Relaxed point defects in Pb15TiO17 (Pmm2)

Each is one defect in a periodic cell, named by the atoms that it adds and removes. Nearby atoms may have rearranged, and its site needn't be the most stable one. Unless it was free, the lattice is the bulk crystal's, which may come from another functional.

Pb in place of one O atom (O67Pb61Ti4, charge +4), loosely relaxed in r2SCAN+rVV10:
132
Lattice="-7.6477 0 4.8946 7.6477 0 4.8946 0 32.8817 0" pbc="T T T"
Pb -0.005 4.076 0.016
Pb -0.001 24.626 0.045
Pb 0 28.708 0.017
Pb 0 8.195 0.244
Pb 0.001 12.562 0.176
O 0.006 16.422 1.301
Pb -1.982 14.908 2.107
Pb 1.989 14.906 2.112
Pb -2.047 5.943 2.317
Pb 2.034 5.927 2.307
Pb -1.969 1.867 2.412
Pb 1.966 1.869 2.418
Pb -2.153 10.392 2.495
Pb 2.161 10.407 2.468
Pb -1.932 18.58 2.485
Pb 1.938 18.58 2.486
Pb -1.91 30.722 2.502
Pb 1.909 30.722 2.507
Pb -1.914 22.579 2.587
Pb 1.916 22.58 2.585
Pb -1.914 26.657 2.553
Pb 1.914 26.657 2.553
O -1.953 4.057 3.438
O -0.003 6.052 3.353
O 1.945 4.057 3.452
O 0.002 14.763 3.453
O -0.005 2.003 3.636
O -1.915 28.723 3.642
O 1.912 28.722 3.643
O -1.925 32.831 3.6
O 1.923 32.835 3.606
O -5.648 4.199 3.714
O 5.645 4.204 3.702
O -1.939 20.478 3.735
O 1.944 20.478 3.736
O -1.92 24.587 3.68
O 1.92 24.586 3.682
O -3.822 2.024 3.787
O 3.822 2.027 3.793
O -5.711 12.463 3.821
O 5.714 12.457 3.823
O -3.668 14.552 3.827
O 3.675 14.552 3.831
O -1.91 16.516 3.752
O 1.915 16.515 3.753
O -3.834 26.66 3.826
O -0.001 26.652 3.833
O 3.831 26.659 3.829
O -3.844 30.781 3.761
O -0.002 30.787 3.798
O 3.838 30.783 3.768
O -3.585 6.352 3.886
O 3.58 6.366 3.857
O -5.696 8.289 3.902
O 5.697 8.293 3.908
O -1.547 8.777 3.946
O 1.52 8.802 3.919
O -3.845 10.389 3.899
O 3.844 10.39 3.88
O -1.545 11.995 3.942
O 1.546 11.999 3.935
O -5.695 16.364 3.929
O 5.699 16.366 3.933
O -3.84 18.291 3.867
O 3.844 18.291 3.867
O 0.004 18.406 3.855
O -3.853 22.525 3.853
O 0.001 22.524 3.866
O 3.853 22.525 3.855
Ti 0.002 16.571 4.322
Ti -3.788 16.465 4.442
Ti 3.792 16.466 4.444
Pb -0.008 3.913 4.706
Pb -3.736 3.989 4.892
Pb 3.737 3.996 4.886
Pb -3.872 20.535 4.942
Pb 3.874 20.535 4.947
Pb -3.842 24.634 4.949
Pb -3.839 28.716 4.908
Pb -0.002 28.709 4.923
Pb 3.834 28.715 4.908
Pb -3.837 32.773 4.874
Pb -0.004 32.791 4.868
Pb 3.832 32.773 4.881
Pb -0.004 7.44 4.951
Pb -3.692 8.295 5.033
Pb 3.684 8.302 5.015
Pb 0.026 10.43 5.021
Pb -3.719 12.526 4.959
Pb 3.725 12.521 4.96
Pb -0.004 13.389 5.014
Pb 0.001 20.556 4.988
Pb -0.001 24.636 4.963
Pb 3.841 24.634 4.952
O 0.003 16.214 6.026
O -3.821 16.385 6.204
O 3.833 16.39 6.206
Pb -1.912 2.013 7.425
Pb 1.907 2.018 7.428
Pb -1.972 14.522 7.433
Pb 1.977 14.518 7.43
Pb -1.932 18.423 7.356
Pb 1.938 18.423 7.356
Pb -1.911 22.584 7.443
Pb 1.912 22.584 7.443
Pb -1.909 26.663 7.433
Pb 1.906 26.661 7.431
Pb -1.899 30.743 7.4
Pb 1.893 30.743 7.394
Pb -1.97 6.242 7.607
Pb 1.972 6.238 7.612
Pb -1.832 10.357 7.721
Pb 1.842 10.358 7.727
O -1.895 -0.002 8.48
O 1.891 0.001 8.474
O -1.9 20.416 8.505
O 1.901 20.416 8.504
O -1.904 24.594 8.549
O 1.903 24.593 8.549
O -1.903 28.725 8.52
O 1.901 28.724 8.516
O -0.005 2.13 8.684
O 0.002 14.585 8.722
O 0.003 18.224 8.678
O -0.001 22.515 8.728
O -0.001 26.654 8.718
O -0.001 30.793 8.699
O 0 6.232 8.783
O 0.006 10.37 9.075
Ti 0.004 16.448 9.325
Pb 0.001 20.508 9.774
Pb 0 32.804 9.766

Pb in place of one O atom (O67Pb61Ti4, charge -2), loosely relaxed in r2SCAN+rVV10:
132
Lattice="-7.6477 0 4.8946 7.6477 0 4.8946 0 32.8817 0" pbc="T T T"
Pb 0.043 8.341 0.084
Pb 0.018 12.5 0.12
Pb 0.019 20.382 0.118
Pb 0.043 24.539 0.083
O 0.01 16.441 1.429
Pb 1.128 0.001 2.237
Pb 1.869 2.852 2.51
Pb -1.885 6.337 2.529
Pb -1.901 14.557 2.527
Pb 1.924 14.557 2.524
Pb -1.9 18.322 2.525
Pb 1.925 18.323 2.523
Pb -1.884 26.547 2.525
Pb 1.871 30.043 2.501
Pb 1.936 10.417 2.632
Pb -1.898 10.453 2.604
Pb -1.897 22.427 2.602
Pb 1.936 22.463 2.63
Pb -1.821 2.054 2.676
Pb 1.954 6.317 2.735
Pb 1.955 26.565 2.726
Pb -1.821 30.83 2.671
O -1.935 4.334 3.576
O -1.933 28.549 3.569
O 3.783 2.353 3.695
O -1.917 8.456 3.702
O -5.728 12.535 3.741
O -1.9 12.513 3.737
O 1.923 12.511 3.722
O -5.727 20.347 3.739
O -1.898 20.367 3.734
O 1.924 20.369 3.719
O -1.916 24.426 3.696
O 3.786 30.532 3.689
O -3.829 6.422 3.758
O 1.942 8.409 3.783
O 5.773 8.473 3.764
O 5.749 12.524 3.762
O 5.749 20.358 3.76
O 5.773 24.409 3.76
O 1.942 24.474 3.775
O -3.828 26.46 3.753
O -1.94 -0.001 3.863
O -3.862 2.203 3.866
O -0.052 6.411 3.87
O -3.83 10.486 3.859
O 0.018 10.469 3.884
O 3.837 10.48 3.904
O -3.807 14.614 3.921
O 0.015 14.613 3.913
O 3.833 14.614 3.916
O -3.806 18.267 3.92
O 0.015 18.268 3.913
O 3.834 18.267 3.915
O -3.829 22.396 3.856
O 0.018 22.412 3.881
O 3.838 22.401 3.9
O -0.049 26.472 3.863
O -3.861 30.678 3.864
O 0.015 2.407 4.029
O 3.931 6.399 3.958
O -5.721 16.441 4.002
O -1.896 16.44 3.988
O 1.925 16.441 3.99
O 5.747 16.441 3.989
O 3.932 26.483 3.95
O 0.017 30.476 4.02
O 1.935 4.529 4.168
O 1.938 28.358 4.151
Pb 3.61 0 4.424
Ti -3.806 16.44 4.573
Ti 0.014 16.441 4.566
Ti 3.836 16.441 4.567
Pb -3.839 4.285 4.846
Pb -3.835 28.597 4.844
Pb -3.986 0 4.883
Pb 0.03 -0.001 4.95
Pb -3.834 8.37 4.941
Pb -3.832 24.513 4.937
Pb 4.027 4.238 4.987
Pb -0.026 8.39 5.004
Pb 3.869 8.402 5.049
Pb -3.815 12.485 4.991
Pb 0.014 12.491 4.988
Pb 3.824 12.5 5.001
Pb -3.813 20.397 4.986
Pb 0.017 20.391 4.985
Pb 3.825 20.383 5
Pb -0.025 24.493 4.997
Pb 3.868 24.482 5.043
Pb 4.027 28.647 4.981
Pb -0.145 4.355 5.097
Pb -0.141 28.529 5.087
O -3.798 16.441 6.323
O 0.011 16.44 6.315
O 3.841 16.441 6.316
Pb -2.048 2.192 7.16
Pb 2.079 2.174 7.231
Pb -2.042 30.692 7.158
Pb 2.079 30.707 7.231
Pb -1.933 6.406 7.441
Pb 1.912 6.353 7.386
Pb -1.899 14.555 7.427
Pb 1.923 14.561 7.427
Pb -1.898 18.327 7.425
Pb 1.924 18.319 7.426
Pb -1.929 26.476 7.433
Pb 1.912 26.531 7.383
Pb -1.888 10.458 7.538
Pb 1.902 10.469 7.496
Pb -1.887 22.423 7.535
Pb 1.903 22.412 7.492
O -2.25 0.001 8.014
O 2.084 -0.001 8.099
O 0.001 2.258 8.27
O -1.931 4.311 8.31
O -1.929 28.571 8.307
O 0.003 30.624 8.277
O 1.95 4.307 8.407
O 1.949 28.574 8.41
O 1.902 24.443 8.549
O 1.901 8.44 8.552
O 0.002 6.359 8.69
O 0.002 26.522 8.687
O 0.025 10.49 8.814
O 0.01 14.618 8.815
O 0.011 18.263 8.814
O 0.026 22.392 8.811
Pb -0.047 0.002 9.138
Ti 0.012 16.441 9.468
Pb -0.015 4.137 9.577
Pb -0.016 28.742 9.581

Pb in place of one O atom (O67Pb61Ti4, charge +3, atomic moments summing to 0.6 μB), loosely relaxed in r2SCAN+rVV10:
132
Lattice="-7.6477 0 4.8946 7.6477 0 4.8946 0 32.8817 0" pbc="T T T"
Pb -0.006 24.609 0.034
Pb -0.035 8.246 0.12
Pb -0.02 28.683 0.055
Pb -0.008 32.784 0.103
Pb 0.032 4.089 0.16
O -0.037 16.411 1.248
Pb 2.296 10.918 2.02
Pb -1.909 14.869 2.129
Pb 1.968 14.799 2.229
Pb -2.1 10.396 2.429
Pb -1.917 18.537 2.448
Pb 1.936 18.511 2.448
Pb -2.004 1.875 2.539
Pb -1.995 5.942 2.485
Pb 1.919 22.573 2.543
Pb 1.942 1.953 2.565
Pb -1.915 22.567 2.552
Pb -1.922 26.655 2.551
Pb 1.907 26.656 2.551
Pb -1.933 30.735 2.569
Pb 1.895 30.732 2.557
Pb 1.918 6.159 2.745
O 1.861 12.554 3.478
O -2.016 4.014 3.58
O 3.697 10.354 3.646
O -1.695 12.249 3.6
O -0.011 14.761 3.597
O 1.934 20.467 3.649
O -0.034 1.992 3.749
O 1.887 4.111 3.717
O 5.715 8.301 3.712
O -3.735 14.636 3.698
O -1.92 20.478 3.688
O -1.918 24.583 3.657
O 1.915 24.588 3.658
O -1.923 28.714 3.665
O 1.903 28.709 3.668
O -1.946 32.813 3.71
O 1.901 32.836 3.656
O 5.732 32.868 3.733
O -5.662 4.177 3.786
O -0.163 5.98 3.79
O -5.743 8.288 3.788
O -3.851 10.369 3.756
O 3.82 14.639 3.765
O -1.899 16.527 3.769
O 1.929 16.499 3.829
O 5.743 16.453 3.814
O -3.831 18.327 3.83
O 3.85 18.323 3.811
O 0.018 18.382 3.823
O -3.839 22.529 3.826
O 0.007 22.527 3.822
O 3.837 22.526 3.82
O -0.009 26.649 3.826
O -3.834 26.654 3.827
O 3.822 26.652 3.828
O -3.858 30.765 3.832
O -0.011 30.778 3.849
O 3.814 30.777 3.83
O -3.863 1.99 3.929
O 3.774 2.022 3.938
O 5.663 4.092 3.921
O -3.645 6.359 3.926
O -5.707 16.427 3.854
O -1.453 8.766 3.964
O 3.742 6.249 4.136
O 1.62 8.089 4.219
Pb 0.532 10.018 4.265
Ti -3.792 16.493 4.402
Ti 3.841 16.501 4.413
Ti 0.006 16.565 4.393
Pb -3.715 12.608 4.724
Pb 3.805 12.562 4.785
Pb 0.01 13.038 4.849
Pb -0.07 3.865 4.92
Pb -3.847 20.521 4.913
Pb 0.016 20.537 4.93
Pb 3.852 20.517 4.9
Pb -3.834 24.615 4.935
Pb -0.002 24.615 4.935
Pb 3.831 24.612 4.932
Pb -3.841 28.693 4.941
Pb -0.011 28.691 4.943
Pb 3.82 28.695 4.936
Pb -0.01 32.779 4.943
Pb -3.792 3.989 5.014
Pb 3.812 8.348 5.016
Pb -3.783 8.359 4.97
Pb -3.855 32.752 4.985
Pb 3.784 32.76 4.974
Pb 3.71 3.974 5.098
Pb -0.248 7.382 5.404
O -0.017 16.39 6.129
O -3.776 16.4 6.154
O 3.913 16.438 6.17
Pb -1.931 14.643 7.248
Pb 1.949 14.633 7.256
Pb -1.899 18.45 7.312
Pb 1.932 18.451 7.329
Pb -1.907 22.569 7.43
Pb 1.915 22.575 7.427
Pb -1.919 26.658 7.436
Pb 1.899 26.659 7.443
Pb -1.839 10.34 7.476
Pb 1.825 10.359 7.521
Pb 1.873 30.741 7.472
Pb -1.912 30.765 7.478
Pb -1.927 2.018 7.599
Pb 1.883 1.983 7.55
Pb 1.961 6.18 7.622
Pb -2.059 6.064 7.709
O -1.936 12.446 8.481
O 1.939 12.483 8.45
O -1.895 20.447 8.512
O 1.911 20.449 8.5
O -1.912 24.587 8.538
O 1.905 24.593 8.545
O -1.919 28.717 8.545
O 0.002 14.63 8.608
O 1.888 28.706 8.564
O 1.874 32.837 8.586
O 0.021 18.297 8.685
O 0.004 22.525 8.709
O -0.016 26.646 8.719
O 0.013 2.098 8.848
O -0.031 6.177 8.813
O 0 10.383 8.849
O -0.021 30.778 8.779
Ti 0.013 16.48 9.278
Pb -0.007 12.586 9.726
Pb 0.008 20.505 9.774

Pb in place of one O atom (O67Pb61Ti4, charge +1, atomic moments summing to 0.6 μB), relaxed in r2SCAN+rVV10:
132
Lattice="-7.6477 0 4.8946 7.6477 0 4.8946 0 32.8817 0" pbc="T T T"
Pb -0.012 24.591 0.013
Pb 0.015 8.262 0.115
Pb -0.015 28.689 0.069
Pb -0.011 32.809 0.14
Pb 0 4.1 0.189
O 0.015 16.482 1.264
Pb 2.375 10.942 1.953
Pb -1.895 14.792 2.172
Pb 1.963 14.725 2.288
Pb -2.098 10.398 2.36
Pb -1.917 18.493 2.384
Pb 1.93 18.462 2.385
Pb -1.92 22.551 2.528
Pb 1.915 22.555 2.52
Pb -1.987 1.976 2.611
Pb 1.945 1.999 2.638
Pb -1.921 26.66 2.559
Pb 1.903 26.661 2.557
Pb -1.926 30.768 2.599
Pb 1.903 30.766 2.595
Pb -1.986 6.125 2.672
Pb 1.893 6.123 2.755
O -1.686 12.443 3.307
O 1.812 12.554 3.52
O -3.77 14.715 3.621
O -0.008 14.769 3.647
O -1.921 20.482 3.629
O 1.926 20.475 3.599
O -1.922 24.582 3.642
O 1.909 24.587 3.64
O -2.002 4.025 3.723
O -5.715 8.281 3.725
O 5.748 8.305 3.71
O 3.773 10.4 3.657
O -5.752 28.704 3.687
O -1.919 28.709 3.679
O 1.9 28.706 3.68
O 5.726 28.708 3.68
O -5.77 32.82 3.738
O -1.937 32.822 3.725
O 1.909 32.828 3.713
O -0.024 1.987 3.826
O -5.728 4.09 3.803
O 1.916 4.065 3.797
O 3.812 14.653 3.792
O -5.729 16.489 3.813
O 1.92 16.525 3.806
O 5.739 16.488 3.843
O -1.9 16.559 3.768
O 3.836 18.338 3.762
O -3.834 18.362 3.762
O 0.016 18.399 3.769
O -3.84 22.528 3.795
O 0.001 22.531 3.786
O 3.828 22.529 3.793
O -3.832 26.65 3.833
O -0.009 26.646 3.832
O 3.815 26.65 3.831
O 5.73 32.831 3.76
O -3.868 1.979 3.95
O 5.687 4.078 3.871
O -0.101 5.929 3.938
O -1.779 8.188 3.872
Pb 0.496 9.999 3.874
O -3.763 10.388 3.868
O -3.844 30.763 3.864
O -0.009 30.772 3.876
O 3.814 30.765 3.869
O 3.807 2.004 3.987
O -3.813 6.195 4.035
O 3.779 6.219 4.084
O 1.642 8.04 4.077
Ti -3.809 16.523 4.36
Ti 3.828 16.512 4.411
Ti -0.002 16.581 4.384
Pb -3.623 12.641 4.703
Pb 3.798 12.492 4.819
Pb -0.067 12.927 4.825
Pb 3.839 20.476 4.847
Pb -7.611 12.548 4.875
Pb -3.848 20.481 4.864
Pb 0.008 20.503 4.874
Pb -3.837 24.593 4.914
Pb -0.006 24.593 4.913
Pb 3.821 24.591 4.912
Pb -0.063 3.904 5.017
Pb -3.788 8.305 5.01
Pb 3.786 8.37 4.968
Pb -3.836 28.699 4.954
Pb -0.01 28.697 4.957
Pb 3.813 28.696 4.954
Pb -3.844 32.792 5.008
Pb -0.014 32.805 4.977
Pb 3.8 32.789 5.019
Pb -3.833 4.031 5.064
Pb 3.771 4.036 5.121
Pb -0.194 7.56 5.422
O -3.815 16.441 6.112
O -0.016 16.493 6.126
O 3.862 16.522 6.161
Pb -1.919 14.595 7.313
Pb 1.917 14.599 7.258
Pb -1.906 18.404 7.27
Pb 1.906 18.417 7.266
Pb -1.917 22.551 7.406
Pb 1.907 22.553 7.409
Pb -1.921 26.666 7.447
Pb -1.797 10.353 7.481
Pb 1.926 10.385 7.521
Pb 1.903 26.665 7.451
Pb -1.913 30.779 7.508
Pb 1.882 30.77 7.505
Pb -1.928 2.015 7.611
Pb 1.877 2.004 7.579
Pb 1.943 6.137 7.622
Pb -2.015 6.096 7.681
O -1.903 12.486 8.522
O 1.983 12.541 8.498
O -1.907 20.458 8.464
O 1.9 20.463 8.469
O -1.921 24.59 8.525
O 1.902 24.59 8.532
O 0.012 14.661 8.668
O 0.001 18.328 8.658
O -0.008 22.53 8.68
O -0.012 26.646 8.721
O -0.017 6.152 8.84
O 0.052 10.406 8.844
O -0.017 30.766 8.802
O -0.013 2.044 8.877
Ti 0.015 16.504 9.296
Pb -0.004 20.472 9.734

Pb in place of one O atom (O67Pb61Ti4, charge -1, atomic moments summing to 0.6 μB), relaxed in r2SCAN+rVV10:
132
Lattice="-7.6477 0 4.8946 7.6477 0 4.8946 0 32.8817 0" pbc="T T T"
Pb 0.038 8.356 0.081
Pb 0.02 12.507 0.115
Pb 0.021 20.376 0.112
Pb 0.04 24.526 0.075
O 0.014 16.441 1.426
Pb 0.961 32.875 2.201
Pb -1.9 14.562 2.523
Pb 1.926 14.563 2.521
Pb -1.899 18.319 2.522
Pb 1.927 18.319 2.52
Pb -1.882 26.537 2.547
Pb 1.89 2.797 2.576
Pb -1.887 6.345 2.553
Pb 1.932 10.441 2.628
Pb -1.9 10.463 2.602
Pb -1.899 22.418 2.598
Pb 1.932 22.441 2.626
Pb 1.907 30.072 2.552
Pb -1.845 2.067 2.695
Pb 1.94 6.383 2.697
Pb 1.941 26.501 2.694
Pb -1.847 30.819 2.687
O -1.931 4.312 3.623
O -1.926 28.576 3.606
O 3.778 2.336 3.731
O -1.919 8.441 3.697
O 5.774 8.456 3.747
O -5.725 12.528 3.737
O -1.899 12.509 3.734
O 1.925 12.507 3.723
O -5.724 20.355 3.733
O -1.899 20.372 3.732
O 1.925 20.376 3.721
O -1.916 24.44 3.693
O 5.774 24.426 3.744
O 3.785 30.539 3.724
O -3.824 6.397 3.786
O 1.934 8.414 3.778
O 5.752 12.517 3.756
O 5.752 20.365 3.755
O 1.933 24.47 3.776
O -3.82 26.485 3.776
O -1.961 0.001 3.897
O -3.864 2.205 3.872
O -0.041 6.402 3.876
O 3.907 6.403 3.929
O -3.827 10.477 3.864
O 0.012 10.465 3.883
O 3.84 10.471 3.897
O -3.806 14.613 3.921
O 0.016 14.611 3.914
O 3.836 14.611 3.918
O -3.806 18.268 3.92
O 0.016 18.27 3.913
O 3.836 18.271 3.918
O -3.826 22.406 3.862
O 0.012 22.417 3.88
O 3.839 22.413 3.896
O -0.041 26.483 3.876
O 3.911 26.48 3.922
O -3.862 30.677 3.869
O 0.047 2.376 4.024
O 1.937 4.506 4.04
O -5.719 16.441 3.996
O -1.895 16.441 3.986
O 1.927 16.441 3.988
O 5.748 16.441 3.987
O 1.941 28.375 4.04
O 0.058 30.515 3.994
Pb 3.608 32.874 4.444
Ti -3.806 16.441 4.572
Ti 0.015 16.441 4.565
Ti 3.838 16.441 4.567
Pb -4.01 -0.001 4.88
Pb -3.847 4.289 4.868
Pb -3.831 8.385 4.947
Pb -3.829 24.499 4.942
Pb -3.839 28.59 4.859
Pb 0.013 0.005 4.98
Pb 4.014 4.289 4.985
Pb -0.03 8.41 5.003
Pb 3.869 8.418 5.037
Pb -3.812 12.496 4.99
Pb 0.014 12.501 4.99
Pb 3.829 12.506 5.001
Pb -3.812 20.388 4.988
Pb 0.015 20.382 4.987
Pb 3.83 20.377 4.998
Pb -0.03 24.473 5.003
Pb 3.871 24.466 5.033
Pb 4.017 28.591 4.983
Pb -0.125 4.363 5.086
Pb -0.121 28.53 5.072
O -3.801 16.441 6.321
O 0.012 16.441 6.314
O 3.844 16.441 6.316
Pb -2.05 2.212 7.181
Pb 2.084 2.211 7.231
Pb -2.046 30.668 7.175
Pb 2.084 30.669 7.232
Pb -1.925 6.411 7.442
Pb 1.919 6.365 7.401
Pb -1.897 14.559 7.423
Pb 1.925 14.565 7.422
Pb -1.897 18.323 7.422
Pb 1.926 18.317 7.421
Pb -1.922 26.471 7.435
Pb 1.919 26.52 7.398
Pb -1.885 10.469 7.531
Pb 1.908 10.476 7.498
Pb -1.885 22.414 7.53
Pb 1.908 22.407 7.495
O -2.28 -0.002 8.02
O 2.124 0 8.045
O 0.004 2.283 8.269
O -1.932 28.575 8.345
O 0.004 30.599 8.269
O -1.936 4.305 8.352
O 1.958 4.305 8.421
O 1.958 28.576 8.422
O 1.908 8.424 8.558
O 1.91 24.46 8.554
O 0.006 6.343 8.693
O 0.007 26.54 8.691
O 0.028 10.478 8.812
O 0.013 14.616 8.813
O 0.014 18.266 8.813
O 0.029 22.404 8.808
Pb -0.022 -0.002 9.038
Ti 0.014 16.441 9.466
Pb -0.005 4.154 9.595
Pb -0.007 28.726 9.596

Pb in place of one Ti atom (O68Pb61Ti3, charge -2), loosely relaxed in r2SCAN+rVV10:
132
Lattice="-7.6477 0 4.8946 7.6477 0 4.8946 0 32.8817 0" pbc="T T T"
Pb 0 0 0.02
Pb -0.001 4.142 0.02
Pb -0.001 8.277 0.029
Pb -0.001 24.603 0.027
Pb -0.001 28.738 0.02
Pb -0.001 12.389 0.122
Pb -0.001 20.492 0.12
O 0.012 16.444 1.409
Pb -1.914 14.547 2.326
Pb 1.912 14.549 2.328
Pb -1.913 18.332 2.326
Pb 1.91 18.328 2.328
Pb -1.958 10.357 2.521
Pb 1.957 10.361 2.524
Pb -1.958 22.523 2.522
Pb 1.956 22.52 2.524
Pb -1.91 2.073 2.551
Pb 1.909 2.072 2.55
Pb -1.904 6.218 2.556
Pb 1.903 6.218 2.555
Pb -1.903 26.663 2.558
Pb 1.903 26.662 2.556
Pb -1.91 30.808 2.553
Pb 1.911 30.808 2.553
O -1.912 0 3.648
O 1.912 -0.001 3.65
O 1.906 4.115 3.65
O -1.916 8.242 3.65
O 1.914 8.245 3.648
O -1.97 12.37 3.563
O 1.966 12.371 3.572
O -0.002 14.354 3.586
O -2.046 16.44 3.586
O 2.045 16.439 3.592
O -0.002 18.525 3.588
O -1.969 20.51 3.563
O 1.965 20.509 3.572
O 1.914 24.636 3.649
O -1.906 4.116 3.652
O -0.002 10.325 3.745
O -5.752 12.364 3.725
O 5.752 12.366 3.725
O -5.752 20.516 3.725
O 5.751 20.514 3.724
O -0.003 22.556 3.745
O -1.916 24.638 3.651
O -1.907 28.765 3.653
O 1.906 28.765 3.652
O -3.822 2.059 3.821
O -0.001 2.055 3.823
O 3.82 2.059 3.821
O -3.822 6.17 3.812
O 0 6.188 3.844
O 3.82 6.171 3.811
O -3.823 26.71 3.812
O 0 26.693 3.847
O 3.82 26.71 3.812
O -3.823 30.822 3.821
O -0.001 30.826 3.823
O 3.822 30.822 3.823
O -3.834 10.296 3.855
O 3.833 10.299 3.854
O -3.818 14.562 3.883
O 3.82 14.563 3.886
O -3.817 18.318 3.883
O 3.82 18.317 3.885
O -3.834 22.584 3.855
O 3.832 22.581 3.854
O -5.674 16.441 4.137
O 5.677 16.441 4.135
Ti -3.752 16.44 4.494
Ti 3.754 16.441 4.496
Pb -0.004 12.459 4.791
Pb -0.004 16.439 4.79
Pb -0.004 20.421 4.791
Pb -3.823 0 4.918
Pb -0.001 0 4.92
Pb 3.822 0 4.919
Pb -3.826 4.145 4.917
Pb 0 4.144 4.925
Pb 3.823 4.145 4.915
Pb -3.828 8.284 4.929
Pb -0.001 8.328 4.906
Pb 3.825 8.285 4.926
Pb -3.797 12.488 4.909
Pb 3.796 12.49 4.912
Pb -3.797 20.392 4.909
Pb 3.795 20.39 4.911
Pb -3.828 24.596 4.927
Pb -0.001 24.552 4.907
Pb 3.825 24.594 4.926
Pb -3.827 28.736 4.915
Pb -0.001 28.738 4.925
Pb 3.823 28.736 4.916
O -3.437 16.44 6.224
O 3.443 16.44 6.226
O 0.005 16.441 7.276
Pb -1.915 2.071 7.444
Pb 1.914 2.072 7.444
Pb -1.913 6.219 7.44
Pb 1.913 6.219 7.439
Pb -1.914 26.661 7.439
Pb 1.912 26.662 7.44
Pb -1.914 30.809 7.443
Pb 1.913 30.81 7.443
Pb -1.912 10.396 7.475
Pb 1.912 10.395 7.475
Pb -1.825 14.615 7.475
Pb 1.825 14.616 7.472
Pb -1.825 18.266 7.473
Pb 1.825 18.265 7.472
Pb -1.913 22.483 7.475
Pb 1.913 22.484 7.475
O -1.915 -0.001 8.543
O 1.915 0 8.543
O -1.913 4.115 8.541
O 1.912 4.116 8.54
O -1.913 8.232 8.544
O 1.912 8.232 8.545
O -1.913 24.648 8.543
O 1.912 24.648 8.543
O -1.913 28.765 8.54
O 1.911 28.766 8.539
O -0.001 2.056 8.711
O -0.001 6.17 8.712
O -0.001 10.285 8.731
O -0.001 22.595 8.728
O -0.002 26.71 8.711
O -0.002 30.825 8.711
O 0.001 14.489 9.043
O 0.002 18.392 9.041
Ti 0.001 16.441 9.421

Pb in place of one Ti atom (O68Pb61Ti3, charge -1, atomic moments summing to 0.9 μB), loosely relaxed in r2SCAN+rVV10:
132
Lattice="-7.6477 0 4.8946 7.6477 0 4.8946 0 32.8817 0" pbc="T T T"
Pb -0.001 -0.001 0.023
Pb -0.002 4.139 0.024
Pb -0.001 8.276 0.031
Pb -0.001 24.602 0.033
Pb -0.002 28.741 0.023
Pb 0.001 12.419 0.073
Pb 0 20.463 0.078
O 0.009 16.442 1.37
Pb -1.938 14.533 2.395
Pb 1.94 14.532 2.397
Pb 1.939 18.35 2.395
Pb -1.937 18.35 2.394
Pb -1.946 10.359 2.544
Pb 1.945 10.362 2.549
Pb -1.946 22.522 2.543
Pb 1.944 22.52 2.549
Pb -1.912 2.07 2.556
Pb 1.909 2.069 2.553
Pb -1.91 6.213 2.557
Pb 1.909 6.213 2.552
Pb -1.91 26.666 2.556
Pb 1.908 26.667 2.554
Pb -1.911 30.809 2.555
Pb 1.911 30.809 2.551
O -1.911 -0.002 3.649
O 1.911 -0.002 3.65
O -1.911 4.128 3.648
O 1.91 4.128 3.646
O -1.914 8.265 3.643
O 1.915 8.264 3.642
O -1.951 12.403 3.596
O 1.948 12.403 3.603
O -1.95 20.479 3.598
O 1.948 20.479 3.603
O -1.916 24.616 3.644
O 1.916 24.617 3.643
O -1.91 28.751 3.649
O 1.908 28.752 3.649
O -5.745 12.399 3.695
O 5.748 12.401 3.697
O -0.001 14.419 3.686
O -2.026 16.442 3.697
O 2.028 16.441 3.698
O 0 18.463 3.687
O -5.747 20.482 3.694
O 5.749 20.481 3.696
O -3.825 2.063 3.826
O -0.001 2.06 3.829
O 3.821 2.062 3.825
O -3.825 6.189 3.822
O 0 6.201 3.834
O 3.822 6.188 3.82
O -0.002 10.344 3.777
O -0.003 22.537 3.778
O -3.826 26.69 3.822
O -0.001 26.681 3.834
O 3.822 26.691 3.821
O -3.825 30.816 3.826
O 0 30.816 3.828
O 3.82 30.816 3.827
O -3.834 10.329 3.852
O 3.834 10.328 3.852
O -3.833 14.567 3.887
O 3.834 14.568 3.89
O -3.833 18.315 3.887
O 3.834 18.315 3.89
O -3.834 22.554 3.852
O 3.833 22.554 3.852
O -5.715 16.441 4.022
O 5.716 16.441 4.024
Ti -3.809 16.441 4.496
Ti 3.81 16.441 4.499
Pb -0.001 16.441 4.744
Pb -0.003 12.436 4.838
Pb -0.002 20.445 4.84
Pb -3.825 -0.001 4.919
Pb -0.002 -0.002 4.925
Pb 3.824 -0.001 4.922
Pb -3.827 4.141 4.916
Pb -0.001 4.142 4.918
Pb 3.824 4.14 4.918
Pb -3.826 8.282 4.918
Pb 0 8.307 4.906
Pb 3.824 8.281 4.921
Pb -3.808 12.458 4.916
Pb 3.808 12.458 4.912
Pb -3.81 20.424 4.913
Pb 3.81 20.424 4.913
Pb -3.826 24.598 4.923
Pb 0 24.574 4.904
Pb 3.823 24.599 4.925
Pb -3.826 28.738 4.919
Pb -0.002 28.736 4.925
Pb 3.822 28.739 4.921
O -3.618 16.441 6.237
O 3.621 16.441 6.24
O -0.001 16.441 6.948
Pb -1.915 2.069 7.445
Pb 1.912 2.069 7.446
Pb -1.912 6.214 7.444
Pb 1.911 6.215 7.448
Pb -1.867 14.566 7.429
Pb 1.869 14.566 7.429
Pb -1.867 18.315 7.428
Pb 1.868 18.316 7.426
Pb -1.911 26.665 7.446
Pb 1.91 26.665 7.445
Pb -1.915 30.809 7.448
Pb 1.911 30.809 7.446
Pb -1.903 10.381 7.485
Pb 1.905 10.379 7.48
Pb -1.904 22.501 7.483
Pb 1.905 22.503 7.481
O -1.914 -0.001 8.542
O 1.912 -0.002 8.542
O -1.913 4.126 8.538
O 1.909 4.126 8.539
O -1.91 8.255 8.545
O 1.909 8.256 8.545
O -1.911 24.624 8.547
O 1.909 24.625 8.547
O -1.914 28.752 8.541
O 1.911 28.752 8.541
O -0.002 2.062 8.717
O -0.002 6.187 8.719
O -0.001 26.691 8.722
O -0.002 30.818 8.718
O 0.001 10.323 8.753
O 0 22.558 8.752
O 0.002 14.535 8.914
O 0.002 18.347 8.913
Ti 0.001 16.442 9.419
